Relaxed surfaces of SnSe2Te2Pb2S2Bi2 (R-3m)

Miller indices refer to the conventional cell with roughly a = 4.2 Å, c = 60.0 Å. A slab's termination, or an adsorbate's site, needn't be the most stable one. Unless it was free, the lattice is the bulk crystal's, which may come from another functional.

A (0001) slab (2 Bi, 2 Pb, 2 S, 2 Se, 1 Sn and 2 Te atoms), relaxed in r2SCAN+rVV10:
11
Lattice="4.2571 0 0 -2.1286 3.6868 0 0 0 31.9435" pbc="T T F"
Te 0 0 7.231
Bi 2.129 1.229 8.993
Se 0 2.458 10.885
Pb 0 0 12.681
S 2.129 1.229 14.388
Sn 0 2.458 15.972
S 0 0 17.555
Pb 2.129 1.229 19.263
Se 0 2.458 21.058
Bi 0 0 22.951
Te 2.129 1.229 24.712
